Relaxed structures: Pd(111) on TiO2-ended SrTiO3(001) (cubic perovskite structure)

The metal film is strained to fit the substrate, and the learned potential PET-MAD placed it. DFT then relaxed the substrate's upper half and the film's two nearest planes, with the rest of the film rigid.

The substrate's slab alone (45 O, 15 Sr and 15 Ti atoms), relaxed in r2SCAN+rVV10:
75
Lattice="3.8971 3.8971 0 -11.6912 7.7941 0 0 0 29.9759" pbc="T T F"
O -1.949 1.948 5.5
O 1.948 1.948 5.5
O -5.846 5.846 5.5
O -1.949 5.846 5.5
O -5.846 9.743 5.5
Sr 0.001 0.001 5.688
Sr -3.896 3.898 5.688
Sr 0.001 3.898 5.688
Sr -7.793 7.795 5.688
Sr -3.896 7.795 5.688
Ti -1.947 1.949 7.401
O 0 1.949 7.447
Ti 1.95 1.949 7.401
O -5.844 3.897 7.447
O -1.947 3.897 7.447
O 1.95 3.897 7.447
O -7.794 5.846 7.447
Ti -5.844 5.846 7.401
O -3.897 5.846 7.447
Ti -1.947 5.846 7.401
O 0 5.846 7.447
O -9.741 7.794 7.447
O -5.844 7.794 7.447
O -7.794 9.743 7.447
Ti -5.844 9.743 7.401
Sr 0 0 9.417
O -1.949 1.948 9.417
O 1.949 1.949 9.417
Sr -3.897 3.897 9.417
Sr 0 3.897 9.417
O -5.846 5.846 9.417
O -1.949 5.846 9.417
Sr -7.794 7.794 9.417
Sr -3.897 7.794 9.417
O -5.846 9.743 9.417
Ti -1.97 1.927 11.331
Ti 1.927 1.926 11.331
Ti -5.867 5.824 11.333
Ti -1.971 5.824 11.332
O -3.886 5.859 11.349
Ti -5.867 9.721 11.333
O 0.01 1.962 11.351
O -5.831 3.907 11.352
O -1.935 3.907 11.351
O 1.962 3.907 11.354
O -7.783 5.859 11.354
O 0.011 5.859 11.353
O -9.729 7.804 11.351
O -5.831 7.805 11.352
O -7.784 9.757 11.351
O -1.934 1.964 13.315
O -5.827 5.86 13.314
O -1.937 5.858 13.314
O -9.731 9.753 13.315
O -5.835 9.757 13.314
Sr -3.918 3.876 13.42
Sr -0.019 3.877 13.424
Sr -7.811 7.775 13.426
Sr -3.916 7.774 13.424
Sr -7.81 11.671 13.422
Ti -1.997 1.898 15.15
Ti 1.904 1.903 15.15
O 0.04 1.986 15.244
O -5.803 3.941 15.244
O -1.911 3.942 15.245
O 1.981 3.939 15.242
Ti -5.891 5.794 15.153
Ti -1.998 5.793 15.152
O -7.755 5.875 15.24
O -3.854 5.888 15.248
O 0.042 5.885 15.242
O -9.709 7.825 15.247
O -5.816 7.834 15.246
Ti -5.891 9.697 15.153
O -7.764 9.779 15.242

The substrate's slab alone (45 O, 15 Sr and 15 Ti atoms), relaxed in r2SCAN+rVV10:
75
Lattice="3.8971 3.8971 0 -11.6912 7.7941 0 0 0 29.9759" pbc="T T F"
O -1.949 1.948 5.5
O 1.948 1.948 5.5
O -5.846 5.846 5.5
O -1.949 5.846 5.5
O -5.846 9.743 5.5
Sr 0.001 0.001 5.688
Sr -3.896 3.898 5.688
Sr 0.001 3.898 5.688
Sr -7.793 7.795 5.688
Sr -3.896 7.795 5.688
Ti -1.947 1.949 7.401
O 0 1.949 7.447
Ti 1.95 1.949 7.401
O -5.844 3.897 7.447
O -1.947 3.897 7.447
O 1.95 3.897 7.447
O -7.794 5.846 7.447
Ti -5.844 5.846 7.401
O -3.897 5.846 7.447
Ti -1.947 5.846 7.401
O 0 5.846 7.447
O -9.741 7.794 7.447
O -5.844 7.794 7.447
O -7.794 9.743 7.447
Ti -5.844 9.743 7.401
Sr 0 0 9.417
O -1.949 1.948 9.417
O 1.949 1.949 9.417
Sr -3.897 3.897 9.417
Sr 0 3.897 9.417
O -5.846 5.846 9.417
O -1.949 5.846 9.417
Sr -7.794 7.794 9.417
Sr -3.897 7.794 9.417
O -5.846 9.743 9.417
Ti -1.934 1.936 11.334
Ti -5.831 5.833 11.334
Ti -1.934 5.833 11.334
Ti -9.728 9.73 11.334
Ti -5.831 9.73 11.334
O -0.007 1.956 11.353
O -5.855 3.903 11.353
O -1.958 3.903 11.353
O 1.94 3.903 11.353
O -7.801 5.853 11.353
O -3.904 5.853 11.353
O -0.007 5.853 11.353
O -9.752 7.8 11.353
O -5.855 7.8 11.353
O -7.801 9.75 11.353
O -1.961 1.96 13.315
O 1.936 1.96 13.315
O -5.858 5.858 13.315
O -1.961 5.858 13.315
O -5.858 9.755 13.315
Sr -3.88 3.88 13.422
Sr 0.018 3.88 13.422
Sr -7.777 7.777 13.422
Sr -3.88 7.777 13.422
Sr -7.777 11.674 13.422
Ti -1.9 1.9 15.153
O -0.041 1.986 15.243
O -5.883 3.938 15.244
O -1.986 3.938 15.244
O 1.911 3.938 15.244
Ti -5.797 5.797 15.153
Ti -1.9 5.797 15.153
O -7.836 5.883 15.243
O -3.939 5.883 15.243
O -0.041 5.883 15.243
O -9.78 7.835 15.244
O -5.883 7.835 15.244
Ti -9.694 9.694 15.153
Ti -5.797 9.694 15.153
O -7.836 9.78 15.243

The strained film alone (48 Pd atoms), relaxed in r2SCAN+rVV10:
48
Lattice="3.8971 3.8971 0 -11.6912 7.7941 0 0 0 29.9759" pbc="T T F"
Pd -0.049 0.91 17.369
Pd 1.9 2.858 17.369
Pd -0.698 3.508 17.369
Pd -3.296 4.157 17.369
Pd -5.894 4.807 17.369
Pd 1.25 5.456 17.369
Pd -1.348 6.106 17.369
Pd -3.946 6.755 17.369
Pd -6.544 7.405 17.369
Pd -9.142 8.054 17.369
Pd -4.596 9.353 17.369
Pd -7.194 10.003 17.369
Pd 0.439 2.371 19.66
Pd -2.159 3.02 19.66
Pd -4.757 3.67 19.66
Pd 2.387 4.319 19.66
Pd -0.211 4.969 19.66
Pd -2.809 5.618 19.66
Pd -5.407 6.268 19.66
Pd -8.005 6.917 19.66
Pd -10.603 7.567 19.66
Pd -3.458 8.216 19.66
Pd -6.057 8.866 19.66
Pd -8.655 9.515 19.66
Pd -1.036 1.896 21.939
Pd -3.634 2.545 21.939
Pd 0.913 3.844 21.939
Pd -1.685 4.494 21.939
Pd -4.283 5.143 21.939
Pd -6.882 5.793 21.939
Pd -9.48 6.442 21.939
Pd -2.335 7.092 21.939
Pd -4.933 7.741 21.939
Pd -7.531 8.391 21.939
Pd -10.129 9.04 21.939
Pd -8.181 10.989 21.939
Pd 0.047 0.813 24.186
Pd 1.995 2.762 24.186
Pd -0.603 3.411 24.186
Pd -3.201 4.061 24.186
Pd -5.799 4.71 24.186
Pd 1.346 5.36 24.186
Pd -1.252 6.009 24.186
Pd -3.85 6.659 24.186
Pd -6.449 7.308 24.186
Pd -9.047 7.958 24.186
Pd -4.5 9.257 24.186
Pd -7.098 9.906 24.186
